Relaxed structures from a DFT study of a neutral Mg atom on In's site in clean InP(001)-2×4 with mixed dimers

They can include metastable forms and reference structures, such as a clean host or a free molecule. Learned potentials proposed many of the starting structures, and made any amorphous part.

A slab (H24In81MgP82, net moment 1 μB), relaxed in r2SCAN+rVV10 with the first 56 atoms held:
188
Lattice="16.6476 0 0 0 16.6476 0 0 0 27.5" pbc="T T F"
H 0.994 0 6
H 3.168 0 6
H 7.33 0 6
H 9.317 0 6
H 11.492 0 6
H 15.654 0 6
H 3.168 4.162 6
H 5.155 4.162 6
H 7.33 4.162 6
H 11.492 4.162 6
H 13.479 4.162 6
H 15.654 4.162 6
H 0.994 8.324 6
H 3.168 8.324 6
H 7.33 8.324 6
H 9.317 8.324 6
H 11.492 8.324 6
H 15.654 8.324 6
H 3.168 12.486 6
H 5.155 12.486 6
H 7.33 12.486 6
H 11.492 12.486 6
H 13.479 12.486 6
H 15.654 12.486 6
P 2.081 0 6.929
P 6.243 0 6.929
P 10.405 0 6.929
P 14.567 0 6.929
P 2.081 4.162 6.929
P 6.243 4.162 6.929
P 10.405 4.162 6.929
P 14.567 4.162 6.929
P 2.081 8.324 6.929
P 6.243 8.324 6.929
P 10.405 8.324 6.929
P 14.567 8.324 6.929
P 2.081 12.486 6.929
P 6.243 12.486 6.929
P 10.405 12.486 6.929
P 14.567 12.486 6.929
In 2.081 2.081 8.4
In 6.243 2.081 8.4
In 10.405 2.081 8.4
In 14.567 2.081 8.4
In 2.081 6.243 8.4
In 6.243 6.243 8.4
In 10.405 6.243 8.4
In 14.567 6.243 8.4
In 2.081 10.405 8.4
In 6.243 10.405 8.4
In 10.405 10.405 8.4
In 14.567 10.405 8.4
In 2.081 14.567 8.4
In 6.243 14.567 8.4
In 10.405 14.567 8.4
In 14.567 14.567 8.4
P 4.174 2.048 9.876
P 12.515 2.049 9.877
P 0.021 2.111 9.871
P 8.344 2.113 9.869
P 0.02 6.217 9.868
P 8.344 6.215 9.867
P 4.176 6.28 9.877
P 12.513 6.28 9.878
P 0.021 10.427 9.871
P 4.174 10.367 9.875
P 8.344 10.435 9.868
P 12.515 10.368 9.876
P 0.02 14.534 9.869
P 8.344 14.535 9.867
P 4.175 14.599 9.877
P 12.514 14.599 9.878
In 8.369 -0.001 11.307
In 4.18 4.164 11.314
In 12.559 4.165 11.315
In 0.045 8.32 11.321
In 8.369 8.324 11.311
In 4.178 12.481 11.314
In 12.56 12.482 11.315
In 0.045 16.645 11.31
In 4.226 0.001 11.39
In 12.61 0.001 11.389
In 0.095 4.168 11.365
In 8.419 4.166 11.369
In 4.229 8.325 11.398
In 12.607 8.326 11.396
In 0.094 12.48 11.366
In 8.419 12.486 11.37
P 6.316 0.003 12.818
P 10.47 0.003 12.773
P 6.283 4.164 12.764
P 10.504 4.164 12.81
P 14.65 4.176 12.812
P 2.108 8.314 12.838
P 6.319 8.331 12.829
P 10.467 8.332 12.783
P 6.281 12.479 12.763
P 10.505 12.48 12.809
P 14.65 12.48 12.813
P 2.104 16.64 12.827
P 2.138 4.175 12.855
P 14.678 8.316 12.88
P 2.137 12.478 12.856
P 14.681 16.642 12.87
In 6.283 14.545 14.245
In 10.496 14.573 14.246
In 2.087 2.081 14.302
In 6.31 2.101 14.256
In 10.469 2.075 14.256
In 14.692 2.107 14.302
In 2.093 6.245 14.348
In 6.29 6.226 14.255
In 14.687 6.221 14.347
In 10.489 6.254 14.255
In 2.094 10.393 14.325
In 6.316 10.428 14.273
In 10.463 10.402 14.274
In 14.686 10.42 14.325
In 14.692 14.538 14.324
In 2.088 14.562 14.325
P 4.206 2.098 15.699
P 8.39 2.104 15.714
P 12.573 2.098 15.699
P 4.217 6.23 15.749
P 8.39 6.238 15.679
P 12.564 6.231 15.748
P 4.216 10.411 15.726
P 8.39 10.448 15.743
P 12.564 10.411 15.726
P 4.202 14.545 15.725
P 12.578 14.546 15.725
P 8.39 14.551 15.656
P 0.065 2.098 15.878
P 0.066 6.232 15.93
P 0.067 10.401 15.895
P 0.066 14.549 15.907
In 4.19 0.012 17.132
In 12.604 0.012 17.133
In 8.388 8.316 17.14
In 8.387 16.623 17.115
In 4.224 4.14 17.211
In 12.545 4.141 17.21
In 8.394 4.192 17.182
In 4.213 8.332 17.18
In 12.582 8.333 17.18
In 4.228 12.472 17.215
In 8.394 12.548 17.214
In 12.541 12.473 17.213
In 0.064 0.015 17.379
In 0.069 4.143 17.444
In 0.064 8.331 17.43
In 0.07 12.466 17.428
P 6.295 16.575 18.542
P 10.489 16.575 18.533
P 6.327 8.285 18.615
P 10.459 8.286 18.604
P 6.345 4.175 18.674
P 10.434 4.175 18.682
P 6.329 12.56 18.69
P 10.45 12.559 18.697
P 2.206 0.058 18.837
P 14.578 0.057 18.847
P 2.228 4.102 18.901
P 14.549 4.104 18.892
P 2.227 8.373 18.881
P 14.557 8.37 18.89
P 2.216 12.423 18.89
P 14.562 12.422 18.88
In 3.236 14.58 19.825
In 13.545 14.576 19.826
In 3.296 6.244 19.859
In 13.48 6.241 19.862
In 6.483 2 20.028
In 10.304 1.995 20.028
In 3.471 2.052 20.011
In 13.311 2.055 20.007
In 3.485 10.395 20.033
In 13.298 10.397 20.031
In 6.513 10.415 20.067
In 10.273 10.408 20.067
In 6.171 6.214 20.273
In 10.603 6.221 20.272
In 6.047 14.607 20.299
In 10.733 14.612 20.297
Mg 8.385 7.785 21.316
In 8.39 15.767 21.345
P 8.392 1.657 21.694
P 8.392 10.223 21.76

A slab (H24In81MgP82, net moment 1 μB), relaxed in r2SCAN+rVV10 with the first 56 atoms held:
188
Lattice="16.6476 0 0 0 16.6476 0 0 0 27.5" pbc="T T F"
H 0.994 0 6
H 3.168 0 6
H 7.33 0 6
H 9.317 0 6
H 11.492 0 6
H 15.654 0 6
H 3.168 4.162 6
H 5.155 4.162 6
H 7.33 4.162 6
H 11.492 4.162 6
H 13.479 4.162 6
H 15.654 4.162 6
H 0.994 8.324 6
H 3.168 8.324 6
H 7.33 8.324 6
H 9.317 8.324 6
H 11.492 8.324 6
H 15.654 8.324 6
H 3.168 12.486 6
H 5.155 12.486 6
H 7.33 12.486 6
H 11.492 12.486 6
H 13.479 12.486 6
H 15.654 12.486 6
P 2.081 0 6.929
P 6.243 0 6.929
P 10.405 0 6.929
P 14.567 0 6.929
P 2.081 4.162 6.929
P 6.243 4.162 6.929
P 10.405 4.162 6.929
P 14.567 4.162 6.929
P 2.081 8.324 6.929
P 6.243 8.324 6.929
P 10.405 8.324 6.929
P 14.567 8.324 6.929
P 2.081 12.486 6.929
P 6.243 12.486 6.929
P 10.405 12.486 6.929
P 14.567 12.486 6.929
In 2.081 2.081 8.4
In 6.243 2.081 8.4
In 10.405 2.081 8.4
In 14.567 2.081 8.4
In 2.081 6.243 8.4
In 6.243 6.243 8.4
In 10.405 6.243 8.4
In 14.567 6.243 8.4
In 2.081 10.405 8.4
In 6.243 10.405 8.4
In 10.405 10.405 8.4
In 14.567 10.405 8.4
In 2.081 14.567 8.4
In 6.243 14.567 8.4
In 10.405 14.567 8.4
In 14.567 14.567 8.4
P 4.175 2.045 9.876
P 12.513 2.046 9.877
P 0.022 2.108 9.872
P 8.344 2.111 9.871
P 0.021 6.218 9.868
P 8.344 6.216 9.868
P 4.176 6.282 9.877
P 12.512 6.282 9.878
P 0.021 10.428 9.871
P 4.174 10.37 9.875
P 8.344 10.435 9.869
P 12.514 10.37 9.876
P 0.021 14.535 9.868
P 8.344 14.535 9.867
P 4.175 14.6 9.875
P 12.513 14.598 9.876
In 4.183 4.164 11.309
In 12.555 4.164 11.309
In 0.049 8.321 11.323
In 8.367 8.325 11.313
In 4.181 12.484 11.315
In 12.556 12.483 11.316
In 0.048 16.642 11.314
In 8.366 16.644 11.309
In 0.1 4.167 11.361
In 8.417 4.166 11.368
In 4.231 8.328 11.397
In 12.605 8.328 11.397
In 0.097 12.482 11.366
In 8.416 12.486 11.372
In 4.229 16.646 11.392
In 12.604 16.645 11.39
P 6.282 4.166 12.765
P 10.502 4.165 12.809
P 14.649 4.167 12.798
P 2.112 8.318 12.839
P 6.319 8.336 12.832
P 10.466 8.337 12.787
P 6.281 12.485 12.766
P 10.502 12.48 12.811
P 14.649 12.484 12.807
P 2.11 16.636 12.83
P 6.316 16.641 12.826
P 10.466 16.641 12.778
P 2.143 4.176 12.852
P 14.677 8.318 12.877
P 2.139 12.485 12.855
P 14.677 16.637 12.866
In 10.468 2.072 14.249
In 2.092 2.082 14.296
In 6.307 2.099 14.251
In 14.689 2.103 14.293
In 2.11 6.247 14.344
In 6.284 6.23 14.255
In 14.692 6.212 14.324
In 10.486 6.257 14.253
In 2.101 10.401 14.325
In 6.315 10.436 14.278
In 10.453 10.406 14.282
In 14.691 10.427 14.317
In 6.283 14.541 14.267
In 14.686 14.537 14.325
In 2.099 14.561 14.337
In 10.481 14.565 14.261
P 4.207 2.101 15.7
P 8.389 2.098 15.706
P 12.573 2.085 15.694
P 8.386 6.248 15.678
P 12.574 6.214 15.732
P 4.218 10.426 15.73
P 12.567 10.422 15.717
P 8.385 14.53 15.688
P 12.571 14.537 15.729
P 4.222 6.248 15.767
P 8.383 10.467 15.754
P 4.206 14.527 15.751
P 0.064 2.093 15.864
P 0.069 6.222 15.904
P 0.068 10.414 15.885
P 0.062 14.558 15.899
In 4.186 0.01 17.13
In 12.599 0.002 17.135
In 8.343 8.328 17.136
In 12.613 8.327 17.137
In 8.384 16.621 17.116
In 4.231 4.144 17.21
In 12.55 4.127 17.198
In 8.39 4.192 17.156
In 4.219 8.362 17.201
In 12.52 12.471 17.229
In 4.245 12.456 17.272
In 8.342 12.54 17.284
In 0.06 0.018 17.376
In 0.078 4.138 17.416
In 0.103 8.324 17.387
In 0.093 12.481 17.426
P 10.474 8.307 18.531
P 6.293 16.601 18.541
P 10.486 16.563 18.539
P 10.426 4.139 18.664
P 6.361 4.17 18.675
P 6.32 8.408 18.654
P 10.44 12.529 18.733
P 14.574 0.048 18.847
P 2.199 0.068 18.833
P 14.596 8.377 18.845
P 6.306 12.497 18.789
P 2.22 4.088 18.892
P 14.565 4.077 18.877
P 2.211 8.429 18.867
P 2.202 12.41 18.898
P 14.57 12.441 18.865
In 13.579 6.244 19.801
In 3.183 6.276 19.795
In 3.201 14.572 19.814
In 13.528 14.573 19.844
In 3.473 2.042 20.015
In 6.483 2.005 20.047
In 10.299 1.973 20.042
In 13.308 2.036 20.011
In 13.37 10.402 19.998
In 10.735 6.244 20.102
In 6.035 6.285 20.106
In 10.406 10.357 20.11
In 3.501 10.423 20.2
Mg 6.697 10.422 20.157
In 6.016 14.611 20.262
In 10.707 14.6 20.314
In 8.418 7.607 21.232
In 8.345 15.759 21.35
P 8.392 1.653 21.71
P 8.579 10.025 21.809

A slab (H24In81MgP82, net moment 1 μB), relaxed in r2SCAN+rVV10 with the first 56 atoms held:
188
Lattice="16.6476 0 0 0 16.6476 0 0 0 27.5" pbc="T T F"
H 0.994 0 6
H 3.168 0 6
H 7.33 0 6
H 9.317 0 6
H 11.492 0 6
H 15.654 0 6
H 3.168 4.162 6
H 5.155 4.162 6
H 7.33 4.162 6
H 11.492 4.162 6
H 13.479 4.162 6
H 15.654 4.162 6
H 0.994 8.324 6
H 3.168 8.324 6
H 7.33 8.324 6
H 9.317 8.324 6
H 11.492 8.324 6
H 15.654 8.324 6
H 3.168 12.486 6
H 5.155 12.486 6
H 7.33 12.486 6
H 11.492 12.486 6
H 13.479 12.486 6
H 15.654 12.486 6
P 2.081 0 6.929
P 6.243 0 6.929
P 10.405 0 6.929
P 14.567 0 6.929
P 2.081 4.162 6.929
P 6.243 4.162 6.929
P 10.405 4.162 6.929
P 14.567 4.162 6.929
P 2.081 8.324 6.929
P 6.243 8.324 6.929
P 10.405 8.324 6.929
P 14.567 8.324 6.929
P 2.081 12.486 6.929
P 6.243 12.486 6.929
P 10.405 12.486 6.929
P 14.567 12.486 6.929
In 2.081 2.081 8.4
In 6.243 2.081 8.4
In 10.405 2.081 8.4
In 14.567 2.081 8.4
In 2.081 6.243 8.4
In 6.243 6.243 8.4
In 10.405 6.243 8.4
In 14.567 6.243 8.4
In 2.081 10.405 8.4
In 6.243 10.405 8.4
In 10.405 10.405 8.4
In 14.567 10.405 8.4
In 2.081 14.567 8.4
In 6.243 14.567 8.4
In 10.405 14.567 8.4
In 14.567 14.567 8.4
P 4.174 2.047 9.876
P 0.021 2.111 9.871
P 8.344 2.113 9.869
P 12.514 2.05 9.876
P 0.021 6.217 9.868
P 8.344 6.214 9.868
P 4.176 6.279 9.877
P 12.512 6.281 9.877
P 0.021 10.426 9.871
P 4.174 10.366 9.875
P 8.344 10.434 9.869
P 12.514 10.368 9.876
P 0.022 14.535 9.87
P 8.343 14.536 9.869
P 4.176 14.6 9.876
P 12.513 14.601 9.875
In 8.364 0 11.309
In 4.18 4.163 11.314
In 12.556 4.166 11.314
In 0.05 8.32 11.323
In 8.367 8.323 11.313
In 4.181 12.482 11.311
In 12.558 12.484 11.31
In 0.047 16.646 11.313
In 4.227 0.001 11.391
In 12.606 0.002 11.387
In 0.098 4.167 11.365
In 8.416 4.165 11.37
In 4.23 8.323 11.397
In 12.606 8.325 11.396
In 0.102 12.48 11.364
In 8.416 12.485 11.371
P 6.314 0.006 12.825
P 10.468 0.006 12.773
P 6.281 4.16 12.767
P 10.502 4.166 12.811
P 14.649 4.175 12.806
P 2.113 8.31 12.841
P 6.319 8.328 12.832
P 10.466 8.331 12.785
P 6.279 12.477 12.766
P 10.504 12.483 12.806
P 14.651 12.491 12.801
P 2.107 16.639 12.829
P 2.14 4.172 12.857
P 14.678 8.316 12.877
P 2.144 12.474 12.858
P 14.677 16.645 12.867
In 6.281 14.545 14.247
In 10.493 14.576 14.244
In 2.093 2.079 14.307
In 6.302 2.104 14.269
In 10.462 2.076 14.257
In 14.684 2.11 14.298
In 6.286 6.222 14.259
In 14.694 6.218 14.34
In 10.485 6.254 14.26
In 2.114 10.389 14.329
In 6.307 10.426 14.276
In 10.462 10.404 14.269
In 14.692 10.431 14.303
In 14.69 14.543 14.32
In 2.091 14.559 14.323
In 2.099 6.241 14.353
P 4.202 2.106 15.719
P 8.389 2.106 15.721
P 12.567 2.107 15.701
P 8.385 6.23 15.685
P 12.57 6.228 15.742
P 12.573 10.432 15.707
P 8.388 10.453 15.737
P 4.203 14.535 15.73
P 8.39 14.553 15.658
P 12.576 14.558 15.723
P 4.219 6.217 15.759
P 4.225 10.382 15.754
P 0.059 2.09 15.864
P 0.066 6.229 15.925
P 0.069 10.415 15.872
P 0.064 14.551 15.901
In 4.186 0.007 17.132
In 12.599 0.023 17.135
In 8.37 8.32 17.126
In 12.611 8.347 17.14
In 8.382 16.624 17.12
In 12.525 4.145 17.218
In 8.364 4.188 17.2
In 4.223 8.295 17.221
In 4.234 12.461 17.221
In 8.392 12.548 17.212
In 12.543 12.485 17.207
In 4.22 4.146 17.253
In 0.062 0.015 17.373
In 0.085 4.128 17.428
In 0.101 8.349 17.398
In 0.079 12.467 17.416
P 10.481 8.315 18.539
P 6.29 16.549 18.544
P 10.486 16.593 18.539
P 6.341 4.152 18.713
P 10.416 4.195 18.702
P 6.353 8.262 18.656
P 6.337 12.559 18.702
P 10.451 12.581 18.693
P 2.198 0.052 18.834
P 14.576 0.066 18.845
P 2.198 4.123 18.905
P 14.557 4.085 18.874
P 2.211 8.341 18.881
P 14.59 8.398 18.853
P 2.214 12.422 18.89
P 14.568 12.437 18.872
In 13.579 6.254 19.798
In 3.228 14.581 19.826
In 13.544 14.587 19.825
In 6.448 1.971 20.029
In 10.283 2.008 20.042
In 3.433 2.07 19.998
In 13.298 2.054 20.019
In 3.259 6.236 20.008
In 3.446 10.368 20.01
In 10.336 10.412 20.027
In 13.33 10.406 20.006
Mg 6.129 6.202 20.114
In 6.469 10.403 20.057
In 10.748 6.293 20.197
In 6.036 14.601 20.311
In 10.734 14.631 20.302
In 8.444 7.653 21.297
In 8.38 15.763 21.354
P 8.368 1.65 21.699
P 8.427 10.162 21.71

A slab (H24In81MgP82, net moment 1 μB), relaxed in r2SCAN+rVV10 with the first 56 atoms held:
188
Lattice="16.6476 0 0 0 16.6476 0 0 0 27.5" pbc="T T F"
H 0.994 0 6
H 3.168 0 6
H 7.33 0 6
H 9.317 0 6
H 11.492 0 6
H 15.654 0 6
H 3.168 4.162 6
H 5.155 4.162 6
H 7.33 4.162 6
H 11.492 4.162 6
H 13.479 4.162 6
H 15.654 4.162 6
H 0.994 8.324 6
H 3.168 8.324 6
H 7.33 8.324 6
H 9.317 8.324 6
H 11.492 8.324 6
H 15.654 8.324 6
H 3.168 12.486 6
H 5.155 12.486 6
H 7.33 12.486 6
H 11.492 12.486 6
H 13.479 12.486 6
H 15.654 12.486 6
P 2.081 0 6.929
P 6.243 0 6.929
P 10.405 0 6.929
P 14.567 0 6.929
P 2.081 4.162 6.929
P 6.243 4.162 6.929
P 10.405 4.162 6.929
P 14.567 4.162 6.929
P 2.081 8.324 6.929
P 6.243 8.324 6.929
P 10.405 8.324 6.929
P 14.567 8.324 6.929
P 2.081 12.486 6.929
P 6.243 12.486 6.929
P 10.405 12.486 6.929
P 14.567 12.486 6.929
In 2.081 2.081 8.4
In 6.243 2.081 8.4
In 10.405 2.081 8.4
In 14.567 2.081 8.4
In 2.081 6.243 8.4
In 6.243 6.243 8.4
In 10.405 6.243 8.4
In 14.567 6.243 8.4
In 2.081 10.405 8.4
In 6.243 10.405 8.4
In 10.405 10.405 8.4
In 14.567 10.405 8.4
In 2.081 14.567 8.4
In 6.243 14.567 8.4
In 10.405 14.567 8.4
In 14.567 14.567 8.4
P 4.173 2.046 9.876
P 12.515 2.049 9.877
P 0.02 2.108 9.871
P 8.344 2.113 9.869
P 0.021 6.216 9.868
P 8.344 6.214 9.867
P 4.176 6.279 9.877
P 12.513 6.28 9.878
P 0.021 10.427 9.871
P 4.174 10.366 9.875
P 8.344 10.434 9.869
P 12.515 10.368 9.877
P 0.021 14.537 9.869
P 8.344 14.537 9.867
P 4.175 14.602 9.876
P 12.513 14.603 9.877
In 8.367 0 11.309
In 4.179 4.163 11.314
In 12.559 4.165 11.315
In 0.048 8.319 11.323
In 8.366 8.323 11.312
In 4.18 12.484 11.31
In 12.559 12.485 11.31
In 0.046 16.645 11.316
In 4.227 0.001 11.393
In 12.606 0.003 11.391
In 0.097 4.165 11.364
In 8.416 4.165 11.369
In 4.228 8.323 11.398
In 12.608 8.324 11.397
In 0.099 12.482 11.362
In 8.418 12.487 11.368
P 6.316 0.005 12.823
P 10.467 0.007 12.779
P 6.28 4.16 12.763
P 10.503 4.162 12.808
P 14.652 4.174 12.809
P 2.109 8.311 12.841
P 6.317 8.329 12.83
P 10.467 8.331 12.783
P 6.281 12.482 12.759
P 10.505 12.485 12.806
P 14.65 12.489 12.803
P 2.107 16.641 12.832
P 2.137 4.17 12.855
P 14.679 8.312 12.881
P 2.14 12.48 12.853
P 14.677 16.641 12.871
In 6.284 14.545 14.246
In 10.493 14.575 14.248
In 2.097 2.081 14.311
In 6.306 2.103 14.265
In 10.459 2.08 14.264
In 14.688 2.107 14.3
In 6.278 6.221 14.256
In 14.701 6.215 14.349
In 10.489 6.251 14.252
In 2.108 10.396 14.322
In 6.309 10.431 14.268
In 10.463 10.405 14.266
In 14.691 10.43 14.305
In 14.687 14.538 14.327
In 2.09 14.56 14.327
In 2.091 6.239 14.352
P 4.211 2.109 15.716
P 8.383 2.117 15.729
P 12.569 2.1 15.701
P 8.385 6.229 15.668
P 12.57 6.223 15.738
P 4.223 10.4 15.733
P 12.572 10.428 15.707
P 8.388 10.457 15.731
P 4.206 14.54 15.729
P 12.572 14.546 15.732
P 8.389 14.553 15.661
P 4.209 6.213 15.754
P 0.062 2.09 15.869
P 0.071 6.227 15.942
P 0.067 10.415 15.875
P 0.063 14.549 15.905
In 4.192 0.011 17.13
In 12.6 0.016 17.137
In 8.368 8.317 17.107
In 12.612 8.341 17.136
In 8.382 16.628 17.119
In 12.533 4.14 17.213
In 8.363 4.208 17.204
In 4.203 8.311 17.189
In 4.238 12.465 17.217
In 8.392 12.547 17.216
In 12.532 12.472 17.221
In 4.223 4.144 17.256
In 0.061 0.013 17.379
In 0.096 4.119 17.446
In 0.099 8.356 17.41
In 0.068 12.466 17.423
P 10.474 8.293 18.523
P 6.294 16.578 18.548
P 10.486 16.582 18.538
P 6.326 8.234 18.6
P 6.337 4.222 18.73
P 10.42 4.183 18.691
P 6.338 12.551 18.704
P 10.439 12.553 18.716
P 2.203 0.041 18.834
P 14.575 0.062 18.85
P 2.221 4.064 18.913
P 14.555 4.091 18.881
P 2.224 8.398 18.873
P 14.579 8.392 18.859
P 2.214 12.435 18.886
P 14.56 12.425 18.883
Mg 2.997 6.239 19.794
In 13.549 6.254 19.81
In 3.236 14.579 19.824
In 13.54 14.581 19.826
In 3.453 2.032 20.008
In 6.456 2.014 20.03
In 10.289 2 20.038
In 13.301 2.056 20.017
In 3.452 10.4 20.005
In 6.446 10.364 20.027
In 10.29 10.365 20.031
In 13.305 10.393 20.021
In 10.704 6.278 20.187
In 6.042 14.609 20.302
In 10.728 14.621 20.306
In 5.91 6.252 20.359
In 8.347 7.527 21.266
In 8.378 15.777 21.349
P 8.375 1.664 21.697
P 8.373 10.042 21.694

A slab (H24In81MgP82, net moment 1 μB), relaxed in r2SCAN+rVV10 with the first 56 atoms held:
188
Lattice="16.6476 0 0 0 16.6476 0 0 0 27.5" pbc="T T F"
H 0.994 0 6
H 3.168 0 6
H 7.33 0 6
H 9.317 0 6
H 11.492 0 6
H 15.654 0 6
H 3.168 4.162 6
H 5.155 4.162 6
H 7.33 4.162 6
H 11.492 4.162 6
H 13.479 4.162 6
H 15.654 4.162 6
H 0.994 8.324 6
H 3.168 8.324 6
H 7.33 8.324 6
H 9.317 8.324 6
H 11.492 8.324 6
H 15.654 8.324 6
H 3.168 12.486 6
H 5.155 12.486 6
H 7.33 12.486 6
H 11.492 12.486 6
H 13.479 12.486 6
H 15.654 12.486 6
P 2.081 0 6.929
P 6.243 0 6.929
P 10.405 0 6.929
P 14.567 0 6.929
P 2.081 4.162 6.929
P 6.243 4.162 6.929
P 10.405 4.162 6.929
P 14.567 4.162 6.929
P 2.081 8.324 6.929
P 6.243 8.324 6.929
P 10.405 8.324 6.929
P 14.567 8.324 6.929
P 2.081 12.486 6.929
P 6.243 12.486 6.929
P 10.405 12.486 6.929
P 14.567 12.486 6.929
In 2.081 2.081 8.4
In 6.243 2.081 8.4
In 10.405 2.081 8.4
In 14.567 2.081 8.4
In 2.081 6.243 8.4
In 6.243 6.243 8.4
In 10.405 6.243 8.4
In 14.567 6.243 8.4
In 2.081 10.405 8.4
In 6.243 10.405 8.4
In 10.405 10.405 8.4
In 14.567 10.405 8.4
In 2.081 14.567 8.4
In 6.243 14.567 8.4
In 10.405 14.567 8.4
In 14.567 14.567 8.4
P 4.173 2.046 9.874
P 12.515 2.048 9.875
P 0.021 2.109 9.872
P 8.344 2.114 9.869
P 0.02 6.218 9.868
P 8.344 6.217 9.869
P 4.175 6.283 9.877
P 12.513 6.283 9.878
P 0.021 10.427 9.872
P 4.173 10.366 9.875
P 8.344 10.433 9.87
P 12.515 10.368 9.876
P 0.02 14.533 9.87
P 8.344 14.534 9.867
P 4.174 14.6 9.874
P 12.514 14.6 9.876
In 4.183 4.164 11.308
In 12.556 4.165 11.309
In 0.045 8.32 11.323
In 8.369 8.324 11.321
In 4.182 12.482 11.31
In 12.557 12.483 11.312
In 0.045 16.643 11.312
In 8.368 16.646 11.305
In 4.229 0 11.388
In 12.606 0 11.387
In 0.095 4.167 11.363
In 8.419 4.167 11.371
In 4.238 8.326 11.401
In 12.596 8.327 11.401
In 0.094 12.48 11.367
In 8.419 12.485 11.373
P 6.316 0.002 12.82
P 10.47 0.002 12.775
P 6.278 4.165 12.761
P 10.508 4.166 12.808
P 14.648 4.174 12.807
P 2.111 8.315 12.837
P 6.319 8.333 12.839
P 10.466 8.334 12.795
P 6.278 12.479 12.761
P 10.508 12.48 12.808
P 14.647 12.483 12.811
P 2.109 16.637 12.826
P 2.14 4.173 12.85
P 14.674 8.316 12.879
P 2.14 12.482 12.854
P 14.677 16.638 12.87
In 6.288 14.543 14.245
In 10.491 14.57 14.245
In 2.095 2.079 14.294
In 6.315 2.104 14.25
In 10.464 2.078 14.251
In 14.684 2.106 14.294
In 2.103 6.243 14.341
In 6.319 6.221 14.265
In 10.459 6.249 14.267
In 14.677 6.219 14.339
In 2.104 10.397 14.319
In 6.349 10.436 14.286
In 10.429 10.41 14.289
In 14.675 10.423 14.319
In 14.685 14.537 14.326
In 2.095 14.561 14.326
P 4.21 2.096 15.7
P 8.39 2.1 15.718
P 12.57 2.096 15.701
P 4.219 6.227 15.75
P 12.562 6.23 15.749
P 8.388 6.268 15.696
P 4.223 10.411 15.725
P 12.558 10.411 15.725
P 4.208 14.539 15.733
P 12.572 14.541 15.732
P 8.39 14.562 15.665
P 8.388 10.434 15.768
P 0.066 2.088 15.861
P 0.066 6.228 15.914
P 0.066 10.414 15.878
P 0.066 14.552 15.903
In 4.193 0.01 17.131
In 12.6 0.01 17.133
In 8.394 4.219 17.137
Mg 8.388 8.322 17.104
In 8.387 16.628 17.12
In 4.228 4.139 17.21
In 12.541 4.141 17.207
In 4.199 8.332 17.181
In 12.598 8.333 17.181
In 4.235 12.463 17.224
In 8.394 12.531 17.186
In 12.535 12.465 17.221
In 0.064 0.015 17.374
In 0.071 4.133 17.409
In 0.065 8.338 17.387
In 0.071 12.47 17.421
P 10.445 8.308 18.544
P 10.488 16.58 18.543
P 6.342 8.307 18.558
P 6.295 16.58 18.552
P 6.361 4.163 18.673
P 10.418 4.162 18.679
P 6.342 12.568 18.703
P 10.438 12.567 18.709
P 2.206 0.059 18.836
P 14.579 0.056 18.846
P 2.208 4.07 18.888
P 14.57 4.072 18.877
P 2.193 8.398 18.87
P 14.594 8.396 18.881
P 2.211 12.426 18.889
P 14.568 12.426 18.879
In 3.159 6.243 19.814
In 13.617 6.239 19.818
In 3.229 14.58 19.824
In 13.551 14.576 19.827
In 3.475 2.037 20.024
In 6.491 1.999 20.041
In 10.302 1.994 20.043
In 13.31 2.041 20.017
In 6.481 10.391 20.022
In 10.311 10.384 20.024
In 5.988 6.268 20.108
In 10.787 6.273 20.102
In 3.461 10.407 20.058
In 13.324 10.409 20.054
In 6.039 14.614 20.309
In 10.74 14.619 20.305
In 8.39 7.581 21.15
In 8.39 15.763 21.355
P 8.394 1.654 21.712
P 8.394 10.066 21.696
